Relaxed point defects in Al4TiO8 (C2/m)

Each is one defect in a periodic cell, named by the atoms that it adds and removes. Nearby atoms may have rearranged, and its site needn't be the most stable one. Unless it was free, the lattice is the bulk crystal's, which may come from another functional.

Ti in place of one O atom (Al32O63Ti9, charge +2), loosely relaxed in r2SCAN:
104
Lattice="5.1459 -5.8694 -7.6846 -5.1459 -5.8694 7.6846 -6.5777 -5.8694 -7.6827" pbc="T T T"
Al -0.231 -10.251 -12.511
O -2.079 -10.257 -11.874
O -0.072 -8.759 -11.153
Al -1.89 -11.709 -10.516
Al -1.929 -8.813 -10.517
O -3.766 -8.808 -10.183
O -3.712 -11.741 -10.147
Al -4.619 -13.205 -9.901
Al -4.638 -10.289 -9.902
Al 1.237 -8.81 -9.926
O -1.606 -10.251 -9.422
O -1.711 -7.332 -9.364
O 0.437 -8.862 -8.375
O -5.287 -16.149 -8.317
O -5.351 -13.195 -8.297
O -5.351 -10.276 -8.286
O -5.068 -7.214 -8.262
Ti -2.982 -6.265 -8.141
Ti -6.497 -14.69 -7.677
Ti -6.499 -11.783 -7.67
Ti -0.75 -10.325 -7.704
Ti -6.514 -5.866 -7.678
Ti -6.507 -8.87 -7.63
Ti -0.531 -7.409 -7.612
O -1.903 -11.733 -7.042
O -1.884 -8.723 -7.045
O 0.09 -10.239 -5.962
O -5.697 -14.665 -5.933
O -5.731 -11.706 -5.887
O -5.688 -8.775 -5.908
O 0.133 -7.308 -5.886
O -5.684 -5.834 -5.945
Al 3.238 -7.314 -5.523
Al 3.247 -4.394 -5.482
Al -2.639 -11.708 -5.444
Al -2.6 -8.766 -5.439
Al -2.55 -5.781 -5.441
O 2.315 -8.784 -5.289
O -3.521 -7.274 -5.273
O 2.306 -5.855 -5.3
O -3.57 -13.165 -5.185
O -3.541 -10.229 -5.204
O -3.556 -4.363 -5.126
Al -5.349 -7.28 -4.859
Al -5.385 -13.205 -4.843
Al -5.346 -10.248 -4.816
Al 0.48 -8.81 -4.831
Al 0.501 -5.872 -4.768
O -7.245 -13.198 -4.193
O -1.374 -11.722 -4.172
O -7.223 -7.304 -4.231
O -7.252 -10.25 -4.096
O -1.361 -8.785 -4.144
O -1.353 -5.874 -4.107
O 0.683 -10.261 -3.552
O -5.226 -8.832 -3.453
O 0.697 -7.335 -3.484
O -5.187 -5.861 -3.485
O 0.687 -4.404 -3.502
O -5.22 -11.703 -3.421
Al -7.088 -8.678 -2.959
Al -7.044 -11.783 -2.933
Al -1.153 -10.267 -2.83
Al -1.157 -7.334 -2.795
Al -1.132 -4.388 -2.797
O -8.936 -11.805 -2.485
O -8.852 -8.808 -2.475
O -2.973 -13.202 -2.381
O -2.97 -10.273 -2.376
O -2.993 -7.348 -2.375
O -2.951 -4.397 -2.369
Al -9.928 -13.274 -2.326
Al -9.806 -10.262 -2.283
Al -3.91 -11.735 -2.175
Al -3.929 -8.816 -2.194
Al -3.912 -5.863 -2.197
O -0.707 -11.749 -1.755
O -6.745 -7.341 -1.77
O -0.748 -8.815 -1.725
O -0.772 -5.855 -1.695
O -0.649 -2.867 -1.736
O -7.12 -10.676 -1.367
O -4.84 -8.876 -0.695
O -4.765 -5.873 -0.654
O -4.717 -11.737 -0.616
Ti -5.939 -7.398 -0.008
Ti -5.888 -10.327 0.115
O -1.071 -10.279 0.632
O -1.082 -7.343 0.639
O -1.049 -1.462 0.614
O -7.066 -8.769 0.689
O -1.077 -4.36 0.666
O -5.034 -7.344 1.687
O -5.101 -10.323 1.801
Al -1.93 -7.339 2.182
Al -1.911 -4.389 2.225
Al -7.8 -8.767 2.28
O -2.862 -8.811 2.366
O -2.84 -5.857 2.389
Al -4.694 -8.795 2.807
Al -4.694 -5.861 2.76
O -6.522 -8.793 3.545
O -4.511 -7.326 4.072
Al -6.318 -7.319 4.837

Ti in place of one O atom (Al32O63Ti9, charge +4), loosely relaxed in r2SCAN:
104
Lattice="5.1459 -5.8694 -7.6846 -5.1459 -5.8694 7.6846 -6.5777 -5.8694 -7.6827" pbc="T T T"
Ti -2.599 -11.739 -13.028
Al -0.158 -10.154 -12.4
O -1.979 -10.4 -11.816
O -0.005 -8.77 -11.138
Al -1.865 -8.803 -10.511
Al -1.756 -11.74 -10.337
O -3.665 -8.806 -10.066
O -3.626 -11.74 -10.046
Al -4.6 -13.202 -9.881
Al -4.6 -10.277 -9.88
Al 1.254 -8.781 -9.837
O -1.359 -10.207 -9.378
O -1.458 -7.325 -9.411
O -5.44 -16.182 -8.254
O -5.437 -13.231 -8.313
O -5.436 -10.247 -8.313
O -5.44 -7.296 -8.254
O 0.761 -8.618 -8.102
Ti -6.565 -11.739 -7.668
Ti -0.806 -7.333 -7.707
Ti -6.595 -14.649 -7.633
Ti -0.598 -10.297 -7.578
Ti -6.595 -8.832 -7.633
O 3.782 -7.283 -7.065
O -1.777 -11.738 -7.042
O -1.796 -8.791 -7.03
O -1.821 -5.869 -6.991
Al 1.967 -7.569 -6.674
O 0.221 -7.36 -5.951
O -5.75 -14.697 -5.905
O -5.75 -11.738 -5.931
O 0.113 -10.281 -5.875
O -5.751 -8.78 -5.904
O 2.105 -5.869 -5.753
Al -2.603 -11.739 -5.447
Al -2.615 -8.81 -5.447
O 2.208 -8.811 -5.404
Al -2.632 -5.869 -5.405
O -3.543 -13.204 -5.276
O -3.544 -10.274 -5.276
O -3.569 -7.334 -5.295
O -3.569 -4.405 -5.295
Al -5.373 -13.191 -4.856
Al -5.374 -10.287 -4.855
Al 0.442 -5.869 -4.777
Al 0.484 -8.83 -4.733
Al -5.304 -7.455 -4.715
O -1.342 -11.739 -4.167
O -1.352 -8.782 -4.161
O -1.356 -5.87 -4.168
O -7.238 -13.24 -4.139
O -7.238 -10.238 -4.139
O -7.125 -7.209 -4.131
O -5.196 -11.739 -3.505
O -5.15 -8.839 -3.453
O 0.712 -7.317 -3.488
O -5.068 -5.87 -3.543
O 0.712 -4.423 -3.488
O 0.707 -10.269 -3.446
Al -7.034 -11.739 -2.885
Al -1.187 -10.259 -2.838
Al -7.01 -8.806 -2.825
Al -1.157 -7.347 -2.772
Al -1.156 -4.392 -2.772
O -2.995 -13.19 -2.436
O -2.995 -10.288 -2.436
O -8.811 -8.803 -2.382
O -2.984 -7.359 -2.4
O -2.984 -4.38 -2.4
O -8.816 -11.74 -2.336
Al -3.94 -11.739 -2.225
Al -3.892 -8.828 -2.152
Al -3.854 -5.87 -2.191
Al -9.757 -13.211 -2.147
Al -9.757 -10.268 -2.147
O -0.901 -11.739 -1.765
O -6.603 -10.284 -1.726
O -0.823 -8.831 -1.707
O -6.504 -7.402 -1.692
O -0.829 -5.87 -1.718
O -0.823 -2.908 -1.707
O -4.619 -5.869 -0.584
O -4.572 -11.739 -0.537
O -4.382 -8.991 -0.416
Ti -0.046 -11.739 -0.153
Ti -5.951 -10.274 -0.022
Ti -5.745 -7.31 0.108
O -1.364 -10.324 0.619
O -6.942 -8.816 0.655
O -1.14 -7.348 0.656
O -1.14 -4.391 0.657
Al -3.178 -10.037 1.011
O -4.925 -10.248 1.734
O -5.032 -7.326 1.81
Al -7.76 -8.799 2.237
O -2.939 -8.797 2.281
Al -1.917 -7.381 2.25
Al -1.917 -4.357 2.25
O -2.812 -5.869 2.478
Al -4.617 -5.869 2.921
Al -4.662 -8.778 2.952
O -6.498 -8.825 3.524
O -4.439 -7.339 4.239
Al -6.333 -7.348 4.846

Ti in place of one O atom (Al32O63Ti9, charge +6), loosely relaxed in r2SCAN:
104
Lattice="5.1459 -5.8694 -7.6846 -5.1459 -5.8694 7.6846 -6.5777 -5.8694 -7.6827" pbc="T T T"
Ti -2.464 -11.738 -12.666
Al -0.22 -10.054 -12.647
O -1.946 -10.25 -11.802
O 0 -8.791 -11.224
Al -1.851 -8.842 -10.508
O -3.671 -8.821 -10.021
Al -4.676 -13.24 -9.865
O -3.715 -11.738 -9.869
Al -4.678 -10.237 -9.866
Al 1.23 -8.82 -9.921
O -1.422 -7.34 -9.416
O -1.334 -10.198 -9.292
Al -2.14 -11.738 -9.071
O -5.514 -16.165 -8.267
O -5.542 -13.189 -8.337
O -5.542 -10.289 -8.338
O -5.514 -7.314 -8.267
O 0.739 -8.697 -8.164
Ti -0.776 -7.317 -7.716
Ti -6.557 -11.74 -7.589
Ti -0.34 -10.192 -7.57
O -1.791 -11.739 -7.24
O -1.7 -8.785 -7.005
O -1.801 -5.869 -6.976
Al 2.086 -7.496 -6.498
O -5.782 -14.572 -6.002
O -5.782 -8.905 -6.002
O 0.323 -7.339 -5.958
O -5.786 -11.738 -5.925
O 0.128 -10.3 -5.83
O -5.804 -5.869 -5.73
Al -2.556 -11.74 -5.559
Al -2.607 -8.82 -5.481
O 2.255 -5.869 -5.487
Al -2.67 -5.87 -5.405
O -3.528 -13.186 -5.346
O -3.528 -10.293 -5.347
O 2.23 -8.815 -5.332
O -3.583 -7.354 -5.278
O -3.584 -4.387 -5.276
Al -5.366 -7.554 -4.964
Al -5.352 -13.175 -4.838
Al -5.353 -10.302 -4.839
Al 0.44 -5.869 -4.767
Al 0.495 -8.833 -4.712
O -1.346 -11.739 -4.198
O -1.35 -8.777 -4.189
O -1.352 -5.87 -4.196
O -7.225 -13.226 -4.12
O -7.225 -10.252 -4.12
O -7.092 -7.357 -4.118
O -5.178 -11.738 -3.523
O -5.146 -8.817 -3.54
O 0.668 -7.298 -3.469
O 0.668 -4.441 -3.469
O 0.698 -10.26 -3.42
Al -7.03 -11.739 -2.88
Al -1.216 -10.263 -2.873
Al -1.2 -7.376 -2.86
Al -1.2 -4.364 -2.861
Al -6.997 -8.765 -2.824
O -3.01 -13.21 -2.463
O -3.01 -10.267 -2.463
O -3.008 -7.326 -2.413
O -3.008 -4.412 -2.413
O -8.809 -11.739 -2.295
O -8.817 -8.787 -2.335
Al -3.927 -11.738 -2.234
Al -3.916 -8.788 -2.237
Al -9.753 -13.209 -2.122
Al -9.753 -10.269 -2.121
O -0.893 -11.739 -1.777
O -6.568 -10.269 -1.732
O -0.868 -8.818 -1.743
O -1.113 -5.869 -1.673
O -0.868 -2.922 -1.744
O -6.48 -7.408 -1.609
Al -2.948 -5.869 -1.443
O -4.541 -11.739 -0.534
O -4.407 -8.911 -0.48
O -4.365 -5.869 -0.388
Ti -0.099 -11.74 -0.171
Ti -5.923 -10.292 -0.032
Ti -0.132 -8.778 -0.002
Ti -0.132 -2.961 -0.002
Ti -5.487 -7.416 0.114
O -1.343 -10.335 0.643
O -1.251 -7.327 0.629
O -1.251 -4.412 0.629
O -1.343 -1.404 0.644
O -6.846 -8.823 0.68
Al -3.06 -10.111 1.186
O -4.823 -10.27 1.726
O -5.018 -7.309 1.855
Al -7.755 -8.79 2.204
Al -1.904 -7.371 2.289
Al -1.904 -4.369 2.29
O -2.917 -8.793 2.352
O -2.809 -5.87 2.522
Al -4.652 -8.776 2.972
Al -4.594 -5.87 2.982
O -6.496 -8.831 3.495
O -4.448 -7.35 4.264
Al -6.362 -7.347 4.812

Ti in place of one O atom (Al32O63Ti9, charge +3, atomic moments summing to 0.9 μB), loosely relaxed in r2SCAN:
104
Lattice="5.1459 -5.8694 -7.6846 -5.1459 -5.8694 7.6846 -6.5777 -5.8694 -7.6827" pbc="T T T"
Al -0.222 -10.264 -12.521
O -2.076 -10.257 -11.871
O -0.063 -8.759 -11.141
Al -1.887 -11.7 -10.527
Al -1.934 -8.809 -10.514
O -3.767 -8.808 -10.182
O -3.706 -11.736 -10.145
Al -4.615 -13.199 -9.9
Al -4.64 -10.289 -9.902
Al 1.246 -8.804 -9.919
O -1.587 -10.244 -9.417
O -1.754 -7.316 -9.297
O -5.278 -16.16 -8.311
O -5.347 -13.199 -8.294
O -5.352 -10.274 -8.284
O 0.446 -8.822 -8.346
O -5.068 -7.223 -8.272
Ti -3.131 -6.274 -8.144
Ti -6.485 -14.678 -7.672
Ti -6.497 -11.777 -7.662
Ti -0.762 -10.308 -7.693
Ti -6.509 -8.868 -7.63
Ti -0.526 -7.415 -7.606
O -1.908 -11.738 -7.04
O -1.863 -8.753 -7.037
O 0.096 -10.244 -5.968
O -5.681 -5.841 -5.958
O -5.693 -14.672 -5.924
O -5.734 -11.713 -5.874
O -5.695 -8.777 -5.908
O 0.117 -7.309 -5.896
Al 3.234 -7.313 -5.526
Al 3.247 -4.393 -5.477
Al -2.648 -11.718 -5.432
Al -2.599 -8.786 -5.435
Al -2.523 -5.826 -5.409
O 2.31 -8.783 -5.292
O -3.521 -7.289 -5.311
O 2.299 -5.854 -5.309
O -3.567 -13.183 -5.191
O -3.547 -10.24 -5.201
O -3.532 -4.397 -5.191
Al -5.355 -7.282 -4.869
Al -5.384 -13.21 -4.833
Al -5.354 -10.25 -4.814
Al 0.483 -8.816 -4.823
Al 0.508 -5.868 -4.765
O -7.245 -13.201 -4.16
O -1.375 -11.723 -4.174
O -7.226 -7.294 -4.236
O -7.254 -10.247 -4.083
O -1.361 -8.787 -4.144
O -1.337 -5.881 -4.099
O 0.681 -10.262 -3.558
O -5.224 -8.826 -3.459
O 0.704 -7.338 -3.492
O -5.176 -5.86 -3.496
O 0.69 -4.404 -3.514
O -5.225 -11.707 -3.403
Al -7.093 -8.662 -2.977
Al -7.047 -11.771 -2.906
Al -1.15 -10.269 -2.831
Al -1.145 -7.337 -2.784
Al -1.126 -4.386 -2.792
O -8.947 -11.798 -2.473
O -8.848 -8.803 -2.471
O -2.97 -13.196 -2.368
O -2.969 -10.275 -2.369
O -2.986 -7.343 -2.386
O -2.952 -4.393 -2.371
Al -9.944 -13.282 -2.343
Al -9.817 -10.246 -2.285
Al -3.91 -11.734 -2.173
Al -3.917 -8.811 -2.217
Al -3.908 -5.861 -2.203
O -0.697 -11.752 -1.762
O -6.733 -7.338 -1.773
O -0.739 -8.821 -1.723
O -0.766 -5.856 -1.693
O -0.638 -2.864 -1.744
O -7.12 -10.684 -1.327
O -4.82 -8.872 -0.7
O -4.766 -5.873 -0.657
O -4.753 -11.739 -0.612
Ti -11.697 -11.721 0.01
Ti -5.94 -7.33 -0.014
Ti -5.848 -10.244 0.072
O -1.076 -10.281 0.631
O -1.072 -7.349 0.65
O -1.058 -1.458 0.607
O -7.038 -8.803 0.67
O -1.076 -4.361 0.668
O -5.042 -7.347 1.674
O -5.117 -10.328 1.781
Al -1.921 -7.341 2.195
Al -1.911 -4.389 2.229
Al -7.79 -8.78 2.265
O -2.864 -8.81 2.364
O -2.836 -5.861 2.395
Al -4.694 -8.796 2.802
Al -4.689 -5.864 2.759
O -6.525 -8.799 3.539
O -4.515 -7.326 4.055
Al -6.318 -7.319 4.83

Ti in place of one O atom (Al32O63Ti9, charge +5, atomic moments summing to 0.7 μB), loosely relaxed in r2SCAN:
104
Lattice="5.1459 -5.8694 -7.6846 -5.1459 -5.8694 7.6846 -6.5777 -5.8694 -7.6827" pbc="T T T"
Ti -2.646 -11.74 -13.014
Al -0.112 -10.09 -12.312
O -1.932 -10.408 -11.852
O 0.006 -8.738 -11.1
Al -1.872 -8.784 -10.484
Al -1.753 -11.74 -10.348
O -3.627 -11.739 -10.1
O -3.673 -8.801 -10.064
Al -4.6 -13.201 -9.887
Al -4.599 -10.277 -9.887
Al 1.281 -8.768 -9.81
O -1.362 -10.21 -9.393
O -1.467 -7.314 -9.399
O -5.481 -16.212 -8.259
O -5.428 -13.233 -8.31
O -5.428 -10.244 -8.31
O -5.481 -7.265 -8.259
O 0.778 -8.607 -8.087
Ti -6.584 -11.739 -7.66
Ti -0.805 -7.327 -7.698
Ti -6.561 -14.641 -7.637
Ti -0.598 -10.302 -7.582
Ti -6.56 -8.838 -7.637
O -1.777 -11.738 -7.052
O -1.793 -8.795 -7.041
O 3.775 -7.243 -7.045
O -1.823 -5.869 -6.978
Al 1.94 -7.58 -6.689
O -5.741 -14.717 -5.888
O -5.757 -11.738 -5.932
O 0.12 -10.278 -5.886
O -5.74 -8.76 -5.888
O 0.217 -7.357 -5.943
O 2.098 -5.869 -5.707
Al -2.613 -11.739 -5.463
Al -2.614 -8.814 -5.463
O 2.212 -8.798 -5.409
Al -2.636 -5.87 -5.394
O -3.549 -13.206 -5.278
O -3.549 -10.272 -5.278
O -3.573 -7.338 -5.293
O -3.574 -4.401 -5.293
Al -5.375 -13.178 -4.852
Al -5.375 -10.299 -4.852
Al 0.425 -5.869 -4.763
Al 0.487 -8.828 -4.735
Al -5.257 -7.517 -4.627
O -1.341 -11.739 -4.196
O -1.356 -8.783 -4.169
O -7.077 -7.201 -4.167
O -1.362 -5.869 -4.156
O -7.233 -13.245 -4.134
O -7.233 -10.233 -4.134
O -5.041 -5.87 -3.575
O -5.2 -11.739 -3.505
O 0.7 -10.267 -3.455
O 0.702 -7.32 -3.482
O 0.702 -4.42 -3.482
O -5.14 -8.87 -3.416
Al -7.042 -11.739 -2.881
Al -1.194 -10.237 -2.889
Al -7.018 -8.825 -2.8
Al -1.156 -7.349 -2.764
Al -1.155 -4.39 -2.763
O -2.98 -13.179 -2.436
O -2.98 -10.299 -2.436
O -8.819 -8.808 -2.379
O -2.983 -7.363 -2.401
O -2.982 -4.375 -2.4
O -8.825 -11.739 -2.341
Al -3.943 -11.739 -2.227
Al -3.843 -5.869 -2.189
Al -9.769 -13.206 -2.148
Al -9.769 -10.272 -2.148
Al -3.865 -8.84 -2.125
O -0.898 -11.739 -1.829
O -6.612 -10.295 -1.714
O -0.823 -8.841 -1.703
O -6.507 -7.399 -1.708
O -0.83 -5.87 -1.709
O -0.823 -2.898 -1.702
O -4.622 -5.869 -0.593
O -4.565 -11.739 -0.533
O -4.366 -9.002 -0.402
Ti -0.159 -11.739 -0.243
Ti -5.95 -10.281 -0.014
Ti -5.745 -7.305 0.104
O -1.37 -10.364 0.64
O -6.939 -8.813 0.644
O -1.128 -7.362 0.662
O -1.128 -4.377 0.662
Al -3.205 -10.026 0.996
O -4.929 -10.251 1.742
O -5.026 -7.33 1.799
Al -7.761 -8.795 2.222
O -2.934 -8.81 2.277
Al -1.916 -7.388 2.255
Al -1.916 -4.351 2.255
O -2.803 -5.87 2.472
Al -4.611 -5.869 2.905
Al -4.659 -8.78 2.95
O -6.502 -8.825 3.516
O -4.446 -7.342 4.23
Al -6.34 -7.372 4.795

Ti in place of one Al atom (Al79O160Ti21, charge +1), relaxed in r2SCAN:
260
Lattice="0 14.6735 0 -11.0077 7.3368 7.6855 1.4317 0 15.3673" pbc="T T T"
Ti -0.001 0 0.004
Ti 0.001 2.94 0.002
Ti 0.001 5.872 0.003
Ti 0.001 8.801 0.003
Ti 0.001 11.733 0.002
Al -1.935 1.472 2.213
Al -1.929 4.405 2.221
Al -1.922 7.337 2.229
Al -1.929 10.268 2.221
Al -1.935 13.201 2.213
O -2.858 2.939 2.427
O -2.853 5.872 2.431
O -2.853 8.801 2.431
O -2.858 11.734 2.427
O -2.849 14.673 2.444
O -0.664 1.511 3.488
O -0.667 4.41 3.506
O -0.663 7.337 3.513
O -0.667 10.263 3.506
O -0.664 13.161 3.488
O -4.48 4.402 4.179
O -4.477 7.337 4.181
O -4.48 10.271 4.179
O -4.494 13.202 4.169
O -4.494 16.145 4.169
Al -0.478 2.98 4.822
Al -0.478 11.693 4.822
Al -6.32 4.401 4.862
Al -0.462 5.878 4.858
Al -6.317 7.337 4.864
Al -0.462 8.795 4.858
Al -6.32 10.272 4.862
Al -6.332 13.207 4.855
Al -6.332 16.14 4.855
Ti -0.455 14.673 4.977
O -2.301 2.935 5.256
O -2.289 5.87 5.262
O -2.289 8.802 5.262
O -2.301 11.738 5.256
O -2.371 14.673 5.283
Al -3.228 4.41 5.464
Al -3.221 7.336 5.463
Al -3.228 10.263 5.464
Al -3.276 13.176 5.468
Al -3.276 16.17 5.468
O -0.116 4.404 5.949
O -5.973 5.868 5.95
O -5.973 8.805 5.95
O -0.116 10.269 5.949
O -5.973 11.743 5.945
O -5.971 14.673 5.943
O -5.973 17.604 5.945
O -0.147 1.511 5.96
O -0.11 7.337 5.951
O -0.147 13.162 5.96
O -3.996 4.4 7.047
O -3.993 7.337 7.046
O -3.996 10.273 7.047
O -9.859 11.74 7.048
O -9.859 14.673 7.045
O -9.859 17.607 7.048
O -9.857 8.802 7.057
O -4.003 13.202 7.061
O -4.003 16.145 7.061
O -9.857 20.544 7.057
Ti 0.717 4.414 7.688
Ti -5.141 5.87 7.688
Ti -5.141 8.803 7.688
Ti 0.717 10.259 7.688
Ti -5.154 11.734 7.694
Ti -5.159 14.673 7.694
Ti -5.154 17.612 7.694
O -0.405 2.911 8.345
O -0.426 5.863 8.33
O -6.289 7.336 8.33
O -0.426 8.81 8.33
O -6.295 10.269 8.331
O -0.405 11.762 8.345
O -6.301 13.206 8.332
O -0.384 14.673 8.346
O -6.301 16.141 8.332
O -6.295 19.077 8.331
O -4.307 5.868 9.427
O -10.181 7.336 9.441
O -4.307 8.805 9.427
O -10.165 10.282 9.423
O -4.312 11.74 9.428
O -10.172 13.209 9.427
O -4.314 14.673 9.427
O -10.172 16.138 9.427
O -4.312 17.606 9.428
O -10.165 19.065 9.423
Al -1.204 2.933 9.921
Al -1.204 5.869 9.915
Al -7.061 7.337 9.912
Al -1.204 8.804 9.915
Al -7.062 10.272 9.914
Al -1.204 11.74 9.921
Al -7.067 13.207 9.918
Al -1.2 14.673 9.916
Al -7.067 16.14 9.918
Al -7.062 19.074 9.914
O -2.13 4.4 10.11
O -7.994 5.869 10.115
O -2.13 7.337 10.11
O -7.994 8.804 10.115
O -2.13 10.273 10.11
O -7.994 11.738 10.123
O -2.13 13.209 10.112
O -7.997 14.673 10.123
O -2.13 16.138 10.112
O -7.994 17.609 10.123
Al -3.962 4.4 10.514
Al -3.961 7.336 10.512
Al -9.819 8.817 10.496
Al -3.962 10.273 10.514
Al -9.821 11.747 10.509
Al -3.965 13.207 10.515
Al -9.825 14.673 10.515
Al -3.965 16.139 10.515
Al -9.821 17.599 10.509
Al -9.819 20.529 10.495
O 0.065 2.927 11.194
O -5.804 4.401 11.195
O 0.058 5.866 11.192
O -5.805 7.337 11.195
O 0.058 8.807 11.192
O -5.804 10.272 11.195
O 0.065 11.746 11.194
O -5.808 13.206 11.197
O 0.071 14.673 11.192
O -5.808 16.14 11.197
O -3.756 5.869 11.861
O -9.584 7.337 11.865
O -3.756 8.804 11.861
O -9.632 10.267 11.869
O -3.758 11.74 11.861
O -9.627 13.204 11.866
O -3.76 14.673 11.861
O -9.627 16.142 11.866
O -3.758 17.606 11.861
O -9.632 19.079 11.868
Al 0.253 4.406 12.548
Al -5.591 5.866 12.54
Al 0.255 7.337 12.543
Al -5.591 8.807 12.54
Al 0.253 10.267 12.548
Al -5.602 11.74 12.542
Al -5.604 14.673 12.543
Al -5.602 17.607 12.542
Al 0.253 1.47 12.553
Al 0.253 13.203 12.553
O -1.573 4.401 12.941
O -7.422 5.858 12.943
O -1.572 7.337 12.941
O -7.422 8.815 12.943
O -1.573 10.272 12.941
O -7.435 11.741 12.945
O -1.574 13.206 12.94
O -7.435 14.673 12.947
O -1.574 16.14 12.94
O -7.435 17.606 12.945
Al -2.506 2.935 13.147
Al -2.502 5.87 13.148
Al -2.502 8.803 13.148
Al -8.362 10.275 13.139
Al -2.506 11.738 13.147
Al -8.363 13.207 13.143
Al -2.506 14.673 13.146
Al -8.363 16.14 13.143
Al -8.362 19.071 13.139
Al -8.313 7.337 13.15
O 0.603 2.937 13.631
O -5.253 4.399 13.629
O 0.602 5.87 13.63
O -5.262 7.337 13.629
O 0.602 8.803 13.63
O -5.253 10.274 13.629
O 0.603 11.736 13.631
O -5.258 13.206 13.63
O 0.601 14.673 13.633
O -5.258 16.141 13.63
O -3.277 2.935 14.73
O -3.279 5.871 14.728
O -9.154 7.337 14.701
O -3.279 8.803 14.728
O -9.137 10.251 14.724
O -3.277 11.739 14.73
O -9.14 13.2 14.729
O -3.278 14.673 14.728
O -9.14 16.147 14.729
O -9.138 19.095 14.724
Ti -4.426 4.402 15.37
Ti -4.426 7.337 15.372
Ti -4.426 10.271 15.37
Ti -4.428 13.206 15.368
Ti -10.283 14.673 15.372
Ti -4.428 16.141 15.368
Ti -10.212 8.823 15.471
Ti -10.213 20.524 15.471
O 0.284 1.468 16.008
O 0.285 4.402 16.012
O -5.581 5.87 16.013
O 0.285 7.336 16.014
O -5.581 8.803 16.012
O 0.285 10.271 16.012
O -5.577 11.738 16.011
O 0.284 13.205 16.008
O -5.577 14.673 16.011
O -5.577 17.609 16.011
O -3.599 4.406 17.111
O -3.6 7.336 17.113
O -9.415 8.798 17.141
O -3.599 10.267 17.111
O -9.452 11.732 17.111
O -3.594 13.206 17.107
O -9.459 14.673 17.109
O -3.594 16.141 17.107
O -9.452 17.614 17.111
O -9.415 20.549 17.141
Al -6.34 5.868 17.601
Al -6.34 8.805 17.601
Al -6.349 11.74 17.593
Al -6.354 14.673 17.591
Al -6.349 17.607 17.593
O -7.272 7.337 17.812
O -7.277 10.27 17.805
O -7.283 13.205 17.796
O -7.283 16.141 17.796
O -7.277 19.076 17.805
Al -3.25 5.87 18.2
Al -3.25 8.802 18.2
Al -9.092 10.294 18.237
Al -3.257 11.735 18.193
Al -9.108 13.208 18.201
Al -3.259 14.673 18.191
Al -9.108 16.138 18.201
Al -3.257 17.611 18.193
Al -9.092 19.052 18.237
Al -9.078 7.336 18.274
O -5.09 5.869 18.885
O -5.09 8.804 18.885
O -5.097 11.737 18.878
O -5.1 14.673 18.875
O -5.097 17.61 18.878
O -8.91 14.673 19.545
O -8.898 8.805 19.567
O -8.905 11.739 19.553
O -8.905 17.607 19.553
O -8.898 20.542 19.567
O -6.715 7.337 20.639
O -6.717 10.274 20.636
O -6.723 13.208 20.629
O -6.723 16.138 20.629
O -6.717 19.073 20.636
Al -7.646 11.74 20.839
Al -7.654 14.673 20.83
Al -7.646 17.607 20.839
Al -7.636 8.805 20.853
Al -7.636 20.542 20.853
